Relaxed surfaces of Al2CrF9 (P-3m1)

Miller indices refer to the conventional cell with roughly a = 5.2 Å, c = 6.5 Å. A slab's termination, or an adsorbate's site, needn't be the most stable one. Unless it was free, the lattice is the bulk crystal's, which may come from another functional.

A (10-10) slab (4 Al, 2 Cr and 18 F atoms), relaxed in r2SCAN with the first 15 atoms held:
24
Lattice="5.178 0 0 0 6.3646 0 0 0 23.2485" pbc="T T F"
F 2.596 3.555 5.33
F 5.177 1.186 6.66
Al 2.583 4.258 6.787
F 1.266 5.255 7.154
F 3.884 5.27 7.177
Cr 5.176 0.087 8.05
F 2.587 3.188 8.129
F 1.328 1.114 8.899
F 3.85 1.114 8.899
Al 2.589 2.167 9.627
F 0 5.251 9.666
F 1.295 3.182 10.374
F 3.884 3.182 10.374
F 2.589 1.114 11.083
Al 0 4.197 11.122
F 1.259 5.22 11.846
F 3.947 5.244 11.86
F 5.174 3.151 12.611
Cr 2.588 6.259 12.691
F 1.281 1.055 13.566
F 3.84 1.098 13.593
Al 5.17 2.084 13.953
F 2.593 5.159 14.078
F 0.019 2.791 15.408

A (10-10) slab with CO added as an adsorbate (4 Al, 1 C, 2 Cr, 18 F and 1 O atoms), relaxed in r2SCAN with the first 15 atoms held:
26
Lattice="5.178 0 0 0 6.3646 0 0 0 23.2485" pbc="T T F"
F 2.596 3.555 5.33
F 5.177 1.186 6.66
Al 2.583 4.258 6.787
F 1.266 5.255 7.154
F 3.884 5.27 7.177
Cr 5.176 0.087 8.05
F 2.587 3.188 8.129
F 1.328 1.114 8.899
F 3.85 1.114 8.899
Al 2.589 2.167 9.627
F 0 5.251 9.666
F 1.295 3.182 10.374
F 3.884 3.182 10.374
F 2.589 1.114 11.083
Al 0 4.197 11.122
F 3.822 5.144 11.77
F 1.16 5.298 11.922
F 0.023 3.198 12.656
Cr 2.626 6.28 12.658
F 4.171 0.92 13.217
F 1.465 1.15 13.668
Al 0.046 2.084 13.977
F 2.672 5.211 14.094
F 4.27 2.328 15.316
C 1.368 3.321 15.319
O 1.757 3.757 16.274

A (10-10) slab with CO added as an adsorbate (4 Al, 1 C, 2 Cr, 18 F and 1 O atoms), relaxed in r2SCAN with the first 15 atoms held:
26
Lattice="5.178 0 0 0 6.3646 0 0 0 23.2485" pbc="T T F"
F 2.596 3.555 5.33
F 5.177 1.186 6.66
Al 2.583 4.258 6.787
F 1.266 5.255 7.154
F 3.884 5.27 7.177
Cr 5.176 0.087 8.05
F 2.587 3.188 8.129
F 1.328 1.114 8.899
F 3.85 1.114 8.899
Al 2.589 2.167 9.627
F 0 5.251 9.666
F 1.295 3.182 10.374
F 3.884 3.182 10.374
F 2.589 1.114 11.083
Al 0 4.197 11.122
F 3.817 5.125 11.832
F 1.142 5.325 11.93
F 0.029 3.147 12.602
Cr 2.61 6.304 12.663
F 4.119 0.972 13.305
F 1.609 1.385 13.547
Al 0.09 2.044 13.965
F 2.556 5.364 14.178
F 5.017 3.03 15.252
C 0.168 0.369 15.681
O 0.174 6.068 16.582

A (0001) slab (8 Al, 4 Cr and 36 F atoms), relaxed in r2SCAN+U with the first 22 atoms held:
48
Lattice="5.1797 0 0 0 8.9715 0 0 0 27.015" pbc="T T F"
F 0 1.535 11.44
F 1.26 3.718 11.44
F 3.92 3.718 11.44
F 2.59 6.021 11.44
F 1.33 8.204 11.44
F 3.85 8.204 11.44
Al 0 2.991 12.493
Al 2.59 7.476 12.493
F 2.59 0 13.507
F 1.295 2.243 13.507
F 3.885 2.243 13.507
F 0 4.486 13.507
F 1.295 6.729 13.507
F 3.885 6.729 13.507
Al 2.59 1.495 14.522
Al 0 5.981 14.522
F 1.33 0.768 15.575
F 3.85 0.768 15.575
F 2.59 2.95 15.575
F 1.26 5.253 15.575
F 3.92 5.253 15.575
F 0 7.436 15.575
F 2.59 1.631 6.699
F 0 5.841 6.734
F 0.001 3.314 8.028
Al 0 4.983 8.112
Al 2.59 1.528 8.313
F 1.297 0.734 9.075
F 3.883 0.734 9.075
F 2.59 3.006 9.173
F 1.328 5.286 9.181
F 3.853 5.286 9.181
F 0 7.455 9.234
Cr 0 8.899 10.281
Cr 2.59 4.504 10.357
Cr 2.59 4.558 16.734
Cr 0 8.953 16.658
F 5.179 1.48 17.842
F 2.59 6.003 17.781
F 1.262 8.171 17.834
F 3.917 8.172 17.834
F 1.295 3.751 17.941
F 3.888 3.753 17.94
Al 0.001 2.958 18.702
Al 2.589 8.474 18.903
F 2.588 1.171 18.989
F 5.179 2.854 20.316
F 2.59 7.614 20.281

A (10-10) slab (8 Al, 4 Cr and 36 F atoms), relaxed in r2SCAN+U:
48
Lattice="5.1797 0 0 0 6.3675 0 0 0 32.2231" pbc="T T F"
F 2.312 3.831 6.741
F 5.089 1.394 8.059
Al 2.592 4.462 8.205
F 4.086 5.253 8.422
F 1.506 5.674 8.711
Cr 5.117 0.254 9.413
F 2.532 3.317 9.487
F 3.517 1.028 10.136
F 1.043 1.429 10.43
F 5.137 5.304 10.909
Al 2.529 2.251 10.999
F 4.022 3.107 11.559
F 1.452 3.454 11.814
F 2.545 1.222 12.442
Al 5.127 4.299 12.39
F 3.652 5.159 12.988
F 0.981 5.509 13.248
Cr 2.536 0.035 13.914
F 5.124 3.238 13.883
F 4.088 0.96 14.54
F 1.417 1.305 14.797
Al 5.126 2.19 15.363
F 2.529 5.229 15.399
F 3.641 3.02 15.994
F 1.051 3.34 16.228
F 5.119 1.131 16.823
Al 2.535 4.171 16.859
F 4.006 5.055 17.425
F 1.498 5.4 17.681
F 2.533 3.122 18.338
Cr 5.124 6.325 18.308
F 3.569 0.852 18.974
F 1.061 1.202 19.234
Al 2.535 2.061 19.831
F 5.133 5.138 19.779
F 4.04 2.907 20.408
F 1.43 3.253 20.663
Al 5.117 4.11 21.223
F 2.545 1.056 21.313
F 3.631 4.932 21.792
F 0.925 5.333 22.086
F 5.119 3.044 22.735
Cr 2.524 6.107 22.809
F 4.093 0.687 23.512
F 1.493 1.108 23.799
Al 5.179 1.899 24.017
F 2.496 4.967 24.163
F 4.9 2.53 25.481

A (01-11) slab (12 Al, 6 Cr and 54 F atoms), relaxed in r2SCAN+U:
72
Lattice="8.2082 0 0 3.2686 9.8303 0 0 0 25.4101" pbc="T T F"
F 3.529 1.785 7.129
F 4.749 6.533 7.152
F 11.128 9.662 7.344
F 1.621 0.799 8.814
F 8.238 4.132 8.765
F 9.064 6.547 8.835
F 6.76 7.372 8.767
Cr 3.337 1.625 8.868
F 5.881 4.786 8.853
Cr 4.966 6.555 8.894
F 7.528 9.71 8.917
F 7.432 1.744 9.002
F 2.392 3.386 8.954
Al 3.28 9.814 8.96
F 3.176 5.703 9.145
F 5.083 2.502 9.199
Al 9.812 4.93 9.164
F 4.127 8.23 9.214
Al 6.661 3.278 9.267
Al 8.25 8.154 9.279
F 9.826 8.903 9.375
F 0.102 0.221 10.805
F 3.213 1.467 10.85
F 9.455 4.936 10.857
F 5.288 6.521 10.866
F 6.869 3.416 10.992
F 8.025 7.961 10.998
F 4.975 2.453 12.448
F 3.355 5.733 12.35
F 2.52 3.221 12.518
F 9.799 8.968 12.522
Al 3.36 1.613 12.588
Al 4.994 6.523 12.597
F 4.178 8.118 12.565
Cr 1.671 4.903 12.705
F 5.775 4.903 12.705
Cr 3.305 9.818 12.705
F 7.409 9.818 12.705
F 7.372 1.687 12.845
Al 6.556 3.283 12.813
Al 8.19 8.193 12.822
F 1.751 0.838 12.889
F 9.03 6.585 12.892
F 6.575 7.353 12.962
F 8.195 4.073 13.06
F 3.525 1.845 14.412
F 4.682 6.39 14.418
F 6.262 3.285 14.544
F 2.095 4.87 14.553
F 8.337 8.339 14.56
F 3.24 9.584 14.605
F 1.724 0.903 16.035
Al 3.3 1.651 16.131
Al 4.889 6.528 16.143
F 7.424 1.576 16.196
Al 1.738 4.876 16.246
F 6.467 7.304 16.211
F 8.374 4.103 16.265
F 4.119 8.061 16.409
F 4.022 0.096 16.493
Cr 6.584 3.251 16.516
F 9.158 6.419 16.457
Cr 8.213 8.181 16.542
Al 3.331 9.822 16.45
F 4.791 2.434 16.643
F 2.486 3.259 16.575
F 5.669 5.02 16.557
F 3.313 5.674 16.645
F 9.929 9.007 16.596
F 0.422 0.144 18.066
F 6.801 3.273 18.258
F 8.021 8.021 18.281

A (10-12) slab (8 Al, 4 Cr and 36 F atoms), relaxed in r2SCAN+U with the first 18 atoms held:
48
Lattice="5.1797 0 0 0 11.0015 0 0 0 24.7777" pbc="T T F"
Al 0 0.063 11.129
F 0 1.87 11.091
Al 0 3.677 11.053
F 0 5.473 11.069
Cr 0 7.371 11.091
F 0 9.269 11.112
F 1.26 3.693 12.333
F 3.92 3.693 12.333
F 1.295 0.041 12.389
F 3.885 0.041 12.389
F 1.33 7.391 12.445
F 3.85 7.391 12.445
Al 2.59 0.019 13.649
F 2.59 1.815 13.666
Cr 2.59 3.713 13.687
F 2.59 5.611 13.708
Al 2.59 7.407 13.725
F 2.59 9.214 13.687
F 2.617 7.121 6.92
F 2.546 3.908 6.99
F 3.856 0.062 7.224
F 2.488 9.138 8.447
Cr 2.659 0.041 8.509
Al 2.591 7.324 8.542
F 2.523 1.945 8.555
Al 2.589 3.751 8.62
F 2.648 5.538 8.925
F 3.951 3.622 9.74
F 1.245 7.393 9.668
F 3.92 7.494 9.675
F 1.141 0.048 9.768
F 1.232 3.684 9.752
F 3.804 0.035 9.964
F 1.215 0.047 14.813
F 3.732 0.035 15.01
F 3.824 7.399 15.024
F 1.363 7.462 15.039
F 1.34 3.592 15.112
F 3.843 3.69 15.101
F 0.065 5.546 15.854
Al 0.002 3.76 16.236
Al 5.177 7.333 16.158
F 5.116 9.139 16.222
Cr 0.07 0.042 16.269
F 5.083 1.946 16.329
F 1.268 0.021 17.553
F 5.114 7.176 17.787
F 0.003 3.962 17.858
